Relaxed structures from a DFT study of SiH2Cl2 adsorbed on bare Pd(111)

They can include metastable forms and reference structures, such as a clean host or a free molecule. Learned potentials proposed many of the starting structures, and made any amorphous part.

A slab (Cl2H2Pd64Si), relaxed in r2SCAN+rVV10 with the first 32 atoms held:
69
Lattice="11.0037 0 0 -5.5019 9.5295 0 0 0 28" pbc="T T F"
Pd 0 1.589 5
Pd 2.751 1.589 5
Pd 5.503 1.589 5
Pd 8.254 1.589 5
Pd -1.375 3.971 5
Pd 1.375 3.971 5
Pd 4.127 3.971 5
Pd 6.878 3.971 5
Pd -2.751 6.354 5
Pd 0 6.354 5
Pd 2.751 6.354 5
Pd 5.503 6.354 5
Pd -4.127 8.736 5
Pd -1.375 8.736 5
Pd 1.375 8.736 5
Pd 4.127 8.736 5
Pd 1.375 0.794 7.246
Pd 4.127 0.794 7.246
Pd 6.878 0.794 7.246
Pd 9.629 0.794 7.246
Pd 0 3.177 7.246
Pd 2.751 3.177 7.246
Pd 5.503 3.177 7.246
Pd 8.254 3.177 7.246
Pd -1.375 5.559 7.246
Pd 1.375 5.559 7.246
Pd 4.127 5.559 7.246
Pd 6.878 5.559 7.246
Pd -2.751 7.942 7.246
Pd 0 7.942 7.246
Pd 2.751 7.942 7.246
Pd 5.503 7.942 7.246
Pd 0 0.003 9.47
Pd 2.752 0.006 9.481
Pd 8.253 0 9.468
Pd -1.369 2.392 9.487
Pd 1.377 2.389 9.496
Pd 4.125 2.384 9.487
Pd 6.88 2.381 9.472
Pd -2.743 4.759 9.488
Pd -0.008 4.77 9.543
Pd 2.746 4.761 9.495
Pd 5.498 4.761 9.481
Pd -4.124 7.146 9.467
Pd -1.366 7.143 9.489
Pd 1.37 7.137 9.486
Pd 4.124 7.146 9.469
Pd 0.003 9.528 9.473
Pd -0.001 1.552 11.731
Pd 5.519 1.578 11.73
Pd 8.251 1.568 11.724
Pd 6.871 3.966 11.724
Pd -2.777 6.367 11.724
Pd 2.782 6.371 11.73
Pd 5.507 6.353 11.73
Pd -4.124 8.731 11.73
Pd -1.375 8.743 11.724
Pd 1.392 8.746 11.724
Pd 4.136 8.73 11.726
Pd 2.762 1.556 11.77
Pd -1.397 3.953 11.832
Pd 1.378 3.969 11.825
Pd 4.16 3.977 11.77
Pd 0.003 6.379 11.832
H 2.827 3.134 12.588
Si 0.1 4.705 13.649
Cl -1.728 3.855 14.406
Cl -0.049 6.719 14.398
H 1.047 4.153 14.649

A slab (Cl2H2Pd64Si), relaxed in r2SCAN+rVV10 with the first 32 atoms held:
69
Lattice="11.0037 0 0 -5.5019 9.5295 0 0 0 28" pbc="T T F"
Pd 0 1.589 5
Pd 2.751 1.589 5
Pd 5.503 1.589 5
Pd 8.254 1.589 5
Pd -1.375 3.971 5
Pd 1.375 3.971 5
Pd 4.127 3.971 5
Pd 6.878 3.971 5
Pd -2.751 6.354 5
Pd 0 6.354 5
Pd 2.751 6.354 5
Pd 5.503 6.354 5
Pd -4.127 8.736 5
Pd -1.375 8.736 5
Pd 1.375 8.736 5
Pd 4.127 8.736 5
Pd 1.375 0.794 7.246
Pd 4.127 0.794 7.246
Pd 6.878 0.794 7.246
Pd 9.629 0.794 7.246
Pd 0 3.177 7.246
Pd 2.751 3.177 7.246
Pd 5.503 3.177 7.246
Pd 8.254 3.177 7.246
Pd -1.375 5.559 7.246
Pd 1.375 5.559 7.246
Pd 4.127 5.559 7.246
Pd 6.878 5.559 7.246
Pd -2.751 7.942 7.246
Pd 0 7.942 7.246
Pd 2.751 7.942 7.246
Pd 5.503 7.942 7.246
Pd 0.001 -0.001 9.47
Pd 2.752 0.001 9.469
Pd -1.374 2.384 9.472
Pd 1.376 2.394 9.482
Pd 4.13 2.388 9.48
Pd 6.881 2.382 9.473
Pd -2.748 4.764 9.472
Pd 0.013 4.765 9.514
Pd 2.746 4.761 9.512
Pd 5.501 4.766 9.485
Pd -1.366 7.141 9.479
Pd 1.374 7.138 9.516
Pd 4.117 7.141 9.496
Pd 6.875 7.145 9.479
Pd 0.004 9.528 9.477
Pd 2.752 9.526 9.474
Pd 0.002 1.571 11.721
Pd 2.765 1.575 11.721
Pd 5.516 1.584 11.731
Pd 8.26 1.582 11.73
Pd -1.405 3.949 11.73
Pd 6.896 3.954 11.735
Pd -2.755 6.351 11.726
Pd -4.117 8.735 11.729
Pd -1.375 8.75 11.729
Pd 1.387 8.768 11.748
Pd 4.136 8.751 11.733
Pd 1.369 3.938 11.824
Pd 4.166 3.932 11.767
Pd -0.025 6.389 11.808
Pd 2.754 6.372 11.833
Pd 5.54 6.368 11.76
H 4.206 5.536 12.564
Si 1.367 5.713 13.64
Cl 1.52 3.716 14.4
Cl -0.549 6.295 14.425
H 2.245 6.442 14.591

A slab (Cl2H2Pd64Si), relaxed in r2SCAN+rVV10 with the first 32 atoms held:
69
Lattice="11.0037 0 0 -5.5019 9.5295 0 0 0 28" pbc="T T F"
Pd 0 1.589 5
Pd 2.751 1.589 5
Pd 5.503 1.589 5
Pd 8.254 1.589 5
Pd -1.375 3.971 5
Pd 1.375 3.971 5
Pd 4.127 3.971 5
Pd 6.878 3.971 5
Pd -2.751 6.354 5
Pd 0 6.354 5
Pd 2.751 6.354 5
Pd 5.503 6.354 5
Pd -4.127 8.736 5
Pd -1.375 8.736 5
Pd 1.375 8.736 5
Pd 4.127 8.736 5
Pd 1.375 0.794 7.246
Pd 4.127 0.794 7.246
Pd 6.878 0.794 7.246
Pd 9.629 0.794 7.246
Pd 0 3.177 7.246
Pd 2.751 3.177 7.246
Pd 5.503 3.177 7.246
Pd 8.254 3.177 7.246
Pd -1.375 5.559 7.246
Pd 1.375 5.559 7.246
Pd 4.127 5.559 7.246
Pd 6.878 5.559 7.246
Pd -2.751 7.942 7.246
Pd 0 7.942 7.246
Pd 2.751 7.942 7.246
Pd 5.503 7.942 7.246
Pd 8.253 0.013 9.516
Pd 1.382 2.375 9.47
Pd 4.136 2.378 9.475
Pd 6.892 2.376 9.497
Pd 9.635 2.362 9.466
Pd -2.753 4.768 9.484
Pd 0.019 4.766 9.461
Pd 2.763 4.761 9.475
Pd 5.509 4.76 9.48
Pd -4.121 7.14 9.494
Pd -1.364 7.133 9.51
Pd 1.369 7.142 9.503
Pd 4.125 7.148 9.474
Pd -5.489 9.515 9.483
Pd -2.744 9.516 9.492
Pd -0.004 9.523 9.483
Pd 0.035 1.565 11.726
Pd 2.77 1.589 11.73
Pd 5.513 1.578 11.729
Pd -1.329 3.945 11.679
Pd 1.414 3.948 11.722
Pd 4.147 3.96 11.739
Pd 2.772 6.339 11.741
Pd 5.487 6.338 11.739
Pd 1.386 8.719 11.737
Pd 4.14 8.713 11.745
Pd 8.278 1.578 11.832
Pd 6.873 3.973 11.783
Pd -2.755 6.319 11.822
Pd 0.035 6.316 11.815
Pd -4.144 8.728 11.779
Pd -1.337 8.729 11.771
H -2.746 7.994 12.583
Si -2.616 4.603 13.552
Cl 8.508 2.482 14.212
Cl -0.716 5.364 14.319
H 7.492 5.083 14.633

A slab (Cl2H2Pd64Si), relaxed in r2SCAN+rVV10 with the first 32 atoms held:
69
Lattice="11.0037 0 0 -5.5019 9.5295 0 0 0 28" pbc="T T F"
Pd 0 1.589 5
Pd 2.751 1.589 5
Pd 5.503 1.589 5
Pd 8.254 1.589 5
Pd -1.375 3.971 5
Pd 1.375 3.971 5
Pd 4.127 3.971 5
Pd 6.878 3.971 5
Pd -2.751 6.354 5
Pd 0 6.354 5
Pd 2.751 6.354 5
Pd 5.503 6.354 5
Pd -4.127 8.736 5
Pd -1.375 8.736 5
Pd 1.375 8.736 5
Pd 4.127 8.736 5
Pd 1.375 0.794 7.246
Pd 4.127 0.794 7.246
Pd 6.878 0.794 7.246
Pd 9.629 0.794 7.246
Pd 0 3.177 7.246
Pd 2.751 3.177 7.246
Pd 5.503 3.177 7.246
Pd 8.254 3.177 7.246
Pd -1.375 5.559 7.246
Pd 1.375 5.559 7.246
Pd 4.127 5.559 7.246
Pd 6.878 5.559 7.246
Pd -2.751 7.942 7.246
Pd 0 7.942 7.246
Pd 2.751 7.942 7.246
Pd 5.503 7.942 7.246
Pd 2.75 0.002 9.497
Pd 1.381 2.387 9.491
Pd 4.126 2.379 9.491
Pd 6.87 2.383 9.478
Pd 9.626 2.382 9.469
Pd -2.747 4.772 9.484
Pd 0.004 4.764 9.496
Pd 2.75 4.765 9.488
Pd 5.503 4.766 9.472
Pd -4.119 7.145 9.488
Pd -1.376 7.147 9.514
Pd 1.373 7.146 9.499
Pd 4.121 7.141 9.483
Pd -0.001 9.526 9.5
Pd 2.745 9.526 9.476
Pd 5.501 9.527 9.47
Pd -0.005 1.584 11.732
Pd 8.257 1.584 11.724
Pd -1.382 3.934 11.735
Pd 4.149 3.984 11.737
Pd 6.887 3.977 11.723
Pd 5.514 6.354 11.729
Pd -4.162 8.747 11.741
Pd 4.128 8.734 11.731
Pd 2.72 1.608 11.777
Pd 5.534 1.616 11.77
Pd 1.383 3.942 11.776
Pd 0.01 6.321 11.813
Pd -2.75 6.354 11.804
Pd 2.79 6.361 11.772
Pd 1.401 8.749 11.755
Pd -1.402 8.764 11.813
H 4.132 0.902 12.6
H 1.45 5.526 12.611
Si -1.083 7.319 13.522
Cl -2.58 6.444 14.679
Cl 0.195 8.064 14.964

A slab (Cl2H2Pd64Si), relaxed in r2SCAN+rVV10 with the first 32 atoms held:
69
Lattice="11.0037 0 0 -5.5019 9.5295 0 0 0 28" pbc="T T F"
Pd 0 1.589 5
Pd 2.751 1.589 5
Pd 5.503 1.589 5
Pd 8.254 1.589 5
Pd -1.375 3.971 5
Pd 1.375 3.971 5
Pd 4.127 3.971 5
Pd 6.878 3.971 5
Pd -2.751 6.354 5
Pd 0 6.354 5
Pd 2.751 6.354 5
Pd 5.503 6.354 5
Pd -4.127 8.736 5
Pd -1.375 8.736 5
Pd 1.375 8.736 5
Pd 4.127 8.736 5
Pd 1.375 0.794 7.246
Pd 4.127 0.794 7.246
Pd 6.878 0.794 7.246
Pd 9.629 0.794 7.246
Pd 0 3.177 7.246
Pd 2.751 3.177 7.246
Pd 5.503 3.177 7.246
Pd 8.254 3.177 7.246
Pd -1.375 5.559 7.246
Pd 1.375 5.559 7.246
Pd 4.127 5.559 7.246
Pd 6.878 5.559 7.246
Pd -2.751 7.942 7.246
Pd 0 7.942 7.246
Pd 2.751 7.942 7.246
Pd 5.503 7.942 7.246
Pd 2.756 -0.001 9.507
Pd -1.37 2.376 9.468
Pd 1.387 2.378 9.477
Pd 4.128 2.387 9.483
Pd 6.88 2.384 9.473
Pd -2.746 4.776 9.484
Pd 0.005 4.757 9.462
Pd 2.756 4.781 9.499
Pd 5.505 4.767 9.477
Pd -4.119 7.141 9.507
Pd 4.119 7.136 9.513
Pd -1.382 7.159 9.479
Pd 1.387 7.153 9.473
Pd -5.495 9.517 9.48
Pd -0.001 9.528 9.491
Pd 2.754 9.526 9.487
Pd 0.002 1.588 11.727
Pd 5.526 1.614 11.736
Pd 8.265 1.591 11.733
Pd -1.364 3.949 11.721
Pd 1.385 3.944 11.722
Pd 4.141 3.971 11.734
Pd 6.886 3.97 11.727
Pd 0.01 6.328 11.673
Pd 5.518 6.355 11.744
Pd 4.148 8.751 11.739
Pd 2.767 1.607 11.788
Pd -2.737 6.338 11.796
Pd 2.759 6.364 11.835
Pd -4.126 8.732 11.793
Pd -1.337 8.742 11.842
Pd 1.387 8.762 11.772
H 2.726 0.034 12.618
Si 0.116 7.761 13.567
Cl 1.916 6.604 14.2
Cl -1.452 6.502 14.374
H 0.181 8.792 14.633

A slab (Cl2H2Pd64Si), relaxed in r2SCAN+rVV10 with the first 32 atoms held:
69
Lattice="11.0037 0 0 -5.5019 9.5295 0 0 0 28" pbc="T T F"
Pd 0 1.589 5
Pd 2.751 1.589 5
Pd 5.503 1.589 5
Pd 8.254 1.589 5
Pd -1.375 3.971 5
Pd 1.375 3.971 5
Pd 4.127 3.971 5
Pd 6.878 3.971 5
Pd -2.751 6.354 5
Pd 0 6.354 5
Pd 2.751 6.354 5
Pd 5.503 6.354 5
Pd -4.127 8.736 5
Pd -1.375 8.736 5
Pd 1.375 8.736 5
Pd 4.127 8.736 5
Pd 1.375 0.794 7.246
Pd 4.127 0.794 7.246
Pd 6.878 0.794 7.246
Pd 9.629 0.794 7.246
Pd 0 3.177 7.246
Pd 2.751 3.177 7.246
Pd 5.503 3.177 7.246
Pd 8.254 3.177 7.246
Pd -1.375 5.559 7.246
Pd 1.375 5.559 7.246
Pd 4.127 5.559 7.246
Pd 6.878 5.559 7.246
Pd -2.751 7.942 7.246
Pd 0 7.942 7.246
Pd 2.751 7.942 7.246
Pd 5.503 7.942 7.246
Pd 2.751 0.008 9.477
Pd 10.995 0.005 9.472
Pd -1.376 2.395 9.509
Pd 1.38 2.382 9.499
Pd 4.135 2.38 9.489
Pd 6.883 2.379 9.474
Pd 0.013 4.743 9.477
Pd -2.733 4.756 9.497
Pd 2.758 4.762 9.496
Pd 5.506 4.758 9.482
Pd 4.128 7.144 9.486
Pd 6.875 7.145 9.47
Pd -1.381 7.151 9.454
Pd 1.393 7.15 9.471
Pd 0.016 9.521 9.498
Pd 2.738 9.521 9.514
Pd 0.007 1.57 11.742
Pd 5.536 1.577 11.737
Pd 8.273 1.582 11.735
Pd 6.896 3.959 11.73
Pd 5.516 6.343 11.736
Pd -2.76 6.357 11.722
Pd -0.022 6.365 11.654
Pd -4.12 8.728 11.726
Pd -1.383 8.74 11.72
Pd 4.156 8.725 11.738
Pd 2.769 1.554 11.768
Pd -1.355 3.968 11.837
Pd 1.392 3.977 11.816
Pd 4.185 3.964 11.778
Pd 2.781 6.35 11.786
Pd 1.395 8.725 11.839
H 2.801 3.132 12.578
Si 1.251 5.72 13.539
Cl 0.999 7.818 14.214
Cl -0.627 4.829 14.266
H 2.134 5.274 14.643

A slab (Cl2H2Pd64Si), relaxed in r2SCAN+rVV10 with the first 32 atoms held:
69
Lattice="11.0037 0 0 -5.5019 9.5295 0 0 0 28" pbc="T T F"
Pd 0 1.589 5
Pd 2.751 1.589 5
Pd 5.503 1.589 5
Pd 8.254 1.589 5
Pd -1.375 3.971 5
Pd 1.375 3.971 5
Pd 4.127 3.971 5
Pd 6.878 3.971 5
Pd -2.751 6.354 5
Pd 0 6.354 5
Pd 2.751 6.354 5
Pd 5.503 6.354 5
Pd -4.127 8.736 5
Pd -1.375 8.736 5
Pd 1.375 8.736 5
Pd 4.127 8.736 5
Pd 1.375 0.794 7.246
Pd 4.127 0.794 7.246
Pd 6.878 0.794 7.246
Pd 9.629 0.794 7.246
Pd 0 3.177 7.246
Pd 2.751 3.177 7.246
Pd 5.503 3.177 7.246
Pd 8.254 3.177 7.246
Pd -1.375 5.559 7.246
Pd 1.375 5.559 7.246
Pd 4.127 5.559 7.246
Pd 6.878 5.559 7.246
Pd -2.751 7.942 7.246
Pd 0 7.942 7.246
Pd 2.751 7.942 7.246
Pd 5.503 7.942 7.246
Pd 0.008 0.003 9.49
Pd 2.758 0.006 9.495
Pd 5.504 0.01 9.487
Pd 8.256 -0.001 9.473
Pd -1.367 2.378 9.482
Pd 1.386 2.38 9.497
Pd 4.139 2.388 9.543
Pd 6.875 2.376 9.487
Pd -2.746 4.764 9.467
Pd 0.008 4.763 9.472
Pd 2.762 4.758 9.488
Pd 5.5 4.76 9.483
Pd -1.37 7.15 9.47
Pd 1.38 7.149 9.472
Pd 4.129 7.147 9.471
Pd -4.124 7.153 9.477
Pd 8.271 1.585 11.731
Pd -1.362 3.972 11.735
Pd 1.358 3.99 11.736
Pd 6.925 3.984 11.717
Pd -2.732 6.349 11.726
Pd 0.011 6.348 11.733
Pd 2.751 6.363 11.724
Pd 5.52 6.36 11.719
Pd -1.356 8.696 11.733
Pd 1.391 8.718 11.73
Pd 4.121 8.728 11.729
Pd -0.024 1.605 11.773
Pd 2.759 1.583 11.824
Pd 5.536 1.565 11.835
Pd 4.134 3.996 11.827
Pd -4.116 8.699 11.766
H 1.294 0.74 12.577
Si 4.046 2.344 13.64
Cl 5.833 1.429 14.414
Cl 4.276 4.359 14.381
H 3.069 1.843 14.637

A slab (Cl2H2Pd64Si), relaxed in r2SCAN+rVV10 with the first 32 atoms held:
69
Lattice="11.0037 0 0 -5.5019 9.5295 0 0 0 28" pbc="T T F"
Pd 0 1.589 5
Pd 2.751 1.589 5
Pd 5.503 1.589 5
Pd 8.254 1.589 5
Pd -1.375 3.971 5
Pd 1.375 3.971 5
Pd 4.127 3.971 5
Pd 6.878 3.971 5
Pd -2.751 6.354 5
Pd 0 6.354 5
Pd 2.751 6.354 5
Pd 5.503 6.354 5
Pd -4.127 8.736 5
Pd -1.375 8.736 5
Pd 1.375 8.736 5
Pd 4.127 8.736 5
Pd 1.375 0.794 7.246
Pd 4.127 0.794 7.246
Pd 6.878 0.794 7.246
Pd 9.629 0.794 7.246
Pd 0 3.177 7.246
Pd 2.751 3.177 7.246
Pd 5.503 3.177 7.246
Pd 8.254 3.177 7.246
Pd -1.375 5.559 7.246
Pd 1.375 5.559 7.246
Pd 4.127 5.559 7.246
Pd 6.878 5.559 7.246
Pd -2.751 7.942 7.246
Pd 0 7.942 7.246
Pd 2.751 7.942 7.246
Pd 5.503 7.942 7.246
Pd 1.388 2.384 9.455
Pd 4.139 2.376 9.475
Pd 6.883 2.377 9.499
Pd 9.611 2.382 9.479
Pd -2.736 4.76 9.51
Pd -0.011 4.752 9.492
Pd 2.756 4.767 9.469
Pd 5.514 4.768 9.474
Pd -1.374 7.143 9.476
Pd 1.374 7.147 9.481
Pd 4.129 7.146 9.488
Pd -4.118 7.16 9.515
Pd -2.761 9.518 9.495
Pd -0.002 9.525 9.492
Pd 2.751 9.524 9.496
Pd 5.503 9.512 9.471
Pd 0.03 1.591 11.653
Pd 2.773 1.593 11.721
Pd 1.404 3.973 11.718
Pd 4.136 3.968 11.73
Pd 6.872 3.972 11.745
Pd -2.746 6.337 11.746
Pd 0.004 6.34 11.727
Pd 2.755 6.343 11.733
Pd 5.498 6.332 11.741
Pd -1.39 8.714 11.735
Pd 5.476 1.597 11.772
Pd 8.26 1.568 11.82
Pd -1.37 3.953 11.829
Pd -4.133 8.722 11.838
Pd 1.36 8.686 11.774
Pd 4.124 8.706 11.784
H 6.811 0.764 12.577
Si 9.844 0.817 13.543
Cl -4.725 9.498 14.22
Cl -0.997 2.886 14.27
H 9.011 0.273 14.641

A slab (Cl2H2Pd64Si), relaxed in r2SCAN+rVV10 with the first 32 atoms held:
69
Lattice="11.0037 0 0 -5.5019 9.5295 0 0 0 28" pbc="T T F"
Pd 0 1.589 5
Pd 2.751 1.589 5
Pd 5.503 1.589 5
Pd 8.254 1.589 5
Pd -1.375 3.971 5
Pd 1.375 3.971 5
Pd 4.127 3.971 5
Pd 6.878 3.971 5
Pd -2.751 6.354 5
Pd 0 6.354 5
Pd 2.751 6.354 5
Pd 5.503 6.354 5
Pd -4.127 8.736 5
Pd -1.375 8.736 5
Pd 1.375 8.736 5
Pd 4.127 8.736 5
Pd 1.375 0.794 7.246
Pd 4.127 0.794 7.246
Pd 6.878 0.794 7.246
Pd 9.629 0.794 7.246
Pd 0 3.177 7.246
Pd 2.751 3.177 7.246
Pd 5.503 3.177 7.246
Pd 8.254 3.177 7.246
Pd -1.375 5.559 7.246
Pd 1.375 5.559 7.246
Pd 4.127 5.559 7.246
Pd 6.878 5.559 7.246
Pd -2.751 7.942 7.246
Pd 0 7.942 7.246
Pd 2.751 7.942 7.246
Pd 5.503 7.942 7.246
Pd 8.252 0.013 9.516
Pd 1.381 2.375 9.47
Pd 4.135 2.377 9.475
Pd 6.891 2.375 9.496
Pd 9.634 2.363 9.468
Pd -2.753 4.768 9.485
Pd 0.017 4.766 9.462
Pd 2.762 4.761 9.475
Pd 5.507 4.76 9.479
Pd -4.122 7.14 9.495
Pd -1.366 7.133 9.51
Pd 1.369 7.142 9.501
Pd 4.124 7.148 9.474
Pd -5.49 9.515 9.483
Pd -2.746 9.516 9.492
Pd -0.005 9.522 9.483
Pd 0.033 1.564 11.726
Pd 2.767 1.588 11.73
Pd 5.51 1.577 11.728
Pd -1.331 3.945 11.684
Pd 1.411 3.948 11.722
Pd 4.144 3.959 11.739
Pd 2.769 6.339 11.741
Pd 5.485 6.338 11.739
Pd 1.383 8.718 11.736
Pd 4.138 8.712 11.745
Pd 8.275 1.577 11.831
Pd 6.87 3.972 11.78
Pd -2.756 6.317 11.825
Pd 0.034 6.316 11.81
Pd -4.145 8.727 11.779
Pd -1.339 8.728 11.771
H -2.748 7.991 12.584
Si -2.628 4.594 13.556
Cl 8.484 2.469 14.21
Cl -0.735 5.337 14.337
H 7.472 5.074 14.63

A slab (Cl2H2Pd64Si), relaxed in r2SCAN+rVV10 with the first 32 atoms held:
69
Lattice="11.0037 0 0 -5.5019 9.5295 0 0 0 28" pbc="T T F"
Pd 0 1.589 5
Pd 2.751 1.589 5
Pd 5.503 1.589 5
Pd 8.254 1.589 5
Pd -1.375 3.971 5
Pd 1.375 3.971 5
Pd 4.127 3.971 5
Pd 6.878 3.971 5
Pd -2.751 6.354 5
Pd 0 6.354 5
Pd 2.751 6.354 5
Pd 5.503 6.354 5
Pd -4.127 8.736 5
Pd -1.375 8.736 5
Pd 1.375 8.736 5
Pd 4.127 8.736 5
Pd 1.375 0.794 7.246
Pd 4.127 0.794 7.246
Pd 6.878 0.794 7.246
Pd 9.629 0.794 7.246
Pd 0 3.177 7.246
Pd 2.751 3.177 7.246
Pd 5.503 3.177 7.246
Pd 8.254 3.177 7.246
Pd -1.375 5.559 7.246
Pd 1.375 5.559 7.246
Pd 4.127 5.559 7.246
Pd 6.878 5.559 7.246
Pd -2.751 7.942 7.246
Pd 0 7.942 7.246
Pd 2.751 7.942 7.246
Pd 5.503 7.942 7.246
Pd 8.257 0.003 9.496
Pd -1.376 2.385 9.481
Pd 1.376 2.377 9.469
Pd 4.138 2.375 9.475
Pd 6.88 2.387 9.492
Pd -2.747 4.766 9.476
Pd 0.005 4.781 9.492
Pd 2.755 4.753 9.455
Pd 5.506 4.779 9.494
Pd -1.365 7.137 9.511
Pd 6.87 7.134 9.515
Pd 1.366 7.163 9.478
Pd 4.142 7.156 9.47
Pd -5.5 9.528 9.489
Pd -2.748 9.518 9.473
Pd 0.006 9.528 9.499
Pd 2.761 6.326 11.649
Pd 0.009 1.59 11.734
Pd 2.756 1.582 11.73
Pd 1.386 3.945 11.717
Pd -1.364 3.974 11.727
Pd 4.131 3.95 11.721
Pd 6.887 3.994 11.735
Pd -2.737 6.358 11.746
Pd -4.112 8.75 11.742
Pd -1.382 8.741 11.745
Pd 5.479 1.607 11.772
Pd 8.286 1.627 11.774
Pd 0.016 6.359 11.831
Pd 5.508 6.365 11.836
Pd 1.395 8.741 11.817
Pd 4.149 8.752 11.786
H 6.868 0.867 12.576
Si 2.829 7.741 13.539
Cl 4.523 6.478 14.218
Cl 1.106 6.569 14.259
H 2.88 8.727 14.644

A slab (Cl2H2Pd64Si), relaxed in r2SCAN+rVV10 with the first 32 atoms held:
69
Lattice="11.0037 0 0 -5.5019 9.5295 0 0 0 28" pbc="T T F"
Pd 0 1.589 5
Pd 2.751 1.589 5
Pd 5.503 1.589 5
Pd 8.254 1.589 5
Pd -1.375 3.971 5
Pd 1.375 3.971 5
Pd 4.127 3.971 5
Pd 6.878 3.971 5
Pd -2.751 6.354 5
Pd 0 6.354 5
Pd 2.751 6.354 5
Pd 5.503 6.354 5
Pd -4.127 8.736 5
Pd -1.375 8.736 5
Pd 1.375 8.736 5
Pd 4.127 8.736 5
Pd 1.375 0.794 7.246
Pd 4.127 0.794 7.246
Pd 6.878 0.794 7.246
Pd 9.629 0.794 7.246
Pd 0 3.177 7.246
Pd 2.751 3.177 7.246
Pd 5.503 3.177 7.246
Pd 8.254 3.177 7.246
Pd -1.375 5.559 7.246
Pd 1.375 5.559 7.246
Pd 4.127 5.559 7.246
Pd 6.878 5.559 7.246
Pd -2.751 7.942 7.246
Pd 0 7.942 7.246
Pd 2.751 7.942 7.246
Pd 5.503 7.942 7.246
Pd 0.004 0.001 9.472
Pd 1.378 2.389 9.494
Pd 4.123 2.391 9.488
Pd 6.873 2.378 9.474
Pd 9.625 2.376 9.473
Pd -0.001 4.753 9.466
Pd 2.742 4.767 9.508
Pd 5.495 4.765 9.489
Pd 8.25 4.764 9.471
Pd 1.384 7.146 9.486
Pd 4.121 7.144 9.494
Pd 6.862 7.145 9.483
Pd -1.387 7.155 9.472
Pd -2.736 9.524 9.514
Pd -0.007 9.524 9.496
Pd 2.748 9.527 9.479
Pd -0.004 1.577 11.734
Pd 2.748 1.589 11.746
Pd 5.507 1.594 11.731
Pd 8.25 1.584 11.733
Pd -1.392 3.952 11.722
Pd 6.883 3.955 11.731
Pd -2.774 6.334 11.721
Pd -0.028 6.334 11.692
Pd -4.136 8.735 11.739
Pd 4.131 8.754 11.732
Pd 4.121 3.948 11.773
Pd 1.348 3.96 11.788
Pd 2.726 6.38 11.842
Pd 5.513 6.363 11.773
Pd -1.376 8.726 11.83
Pd 1.387 8.745 11.778
H 4.157 5.541 12.594
Si 1.15 7.16 13.578
Cl -0.738 8.16 14.214
Cl 0.84 5.191 14.408
H 2.029 7.742 14.621

A slab (Cl2H2Pd64Si), relaxed in r2SCAN+rVV10 with the first 32 atoms held:
69
Lattice="11.0037 0 0 -5.5019 9.5295 0 0 0 28" pbc="T T F"
Pd 0 1.589 5
Pd 2.751 1.589 5
Pd 5.503 1.589 5
Pd 8.254 1.589 5
Pd -1.375 3.971 5
Pd 1.375 3.971 5
Pd 4.127 3.971 5
Pd 6.878 3.971 5
Pd -2.751 6.354 5
Pd 0 6.354 5
Pd 2.751 6.354 5
Pd 5.503 6.354 5
Pd -4.127 8.736 5
Pd -1.375 8.736 5
Pd 1.375 8.736 5
Pd 4.127 8.736 5
Pd 1.375 0.794 7.246
Pd 4.127 0.794 7.246
Pd 6.878 0.794 7.246
Pd 9.629 0.794 7.246
Pd 0 3.177 7.246
Pd 2.751 3.177 7.246
Pd 5.503 3.177 7.246
Pd 8.254 3.177 7.246
Pd -1.375 5.559 7.246
Pd 1.375 5.559 7.246
Pd 4.127 5.559 7.246
Pd 6.878 5.559 7.246
Pd -2.751 7.942 7.246
Pd 0 7.942 7.246
Pd 2.751 7.942 7.246
Pd 5.503 7.942 7.246
Pd 2.752 0.001 9.491
Pd -1.366 2.376 9.477
Pd 1.378 2.38 9.507
Pd 4.113 2.383 9.477
Pd 6.888 2.383 9.46
Pd -2.743 4.764 9.468
Pd 0.015 4.766 9.48
Pd 2.761 4.761 9.511
Pd 5.494 4.756 9.485
Pd -1.372 7.147 9.488
Pd 4.126 7.144 9.476
Pd 6.877 7.144 9.473
Pd 1.382 7.16 9.514
Pd 0.001 9.515 9.472
Pd 2.74 9.518 9.499
Pd 5.499 9.526 9.484
Pd 5.528 1.592 11.667
Pd 8.28 1.593 11.721
Pd -1.375 3.97 11.727
Pd 6.902 3.972 11.72
Pd -2.748 6.342 11.733
Pd -0.004 6.327 11.74
Pd 2.756 6.339 11.745
Pd 5.506 6.346 11.726
Pd -4.138 8.702 11.736
Pd 4.132 8.723 11.734
Pd -0.01 1.565 11.789
Pd 2.761 1.552 11.838
Pd 1.376 3.973 11.793
Pd 4.146 3.964 11.804
Pd -1.394 8.714 11.776
Pd 1.367 8.723 11.836
H 1.332 2.389 12.616
Si 4.334 0.798 13.561
Cl 0.735 9.361 14.205
Cl 4.641 2.806 14.339
H 3.477 0.25 14.642
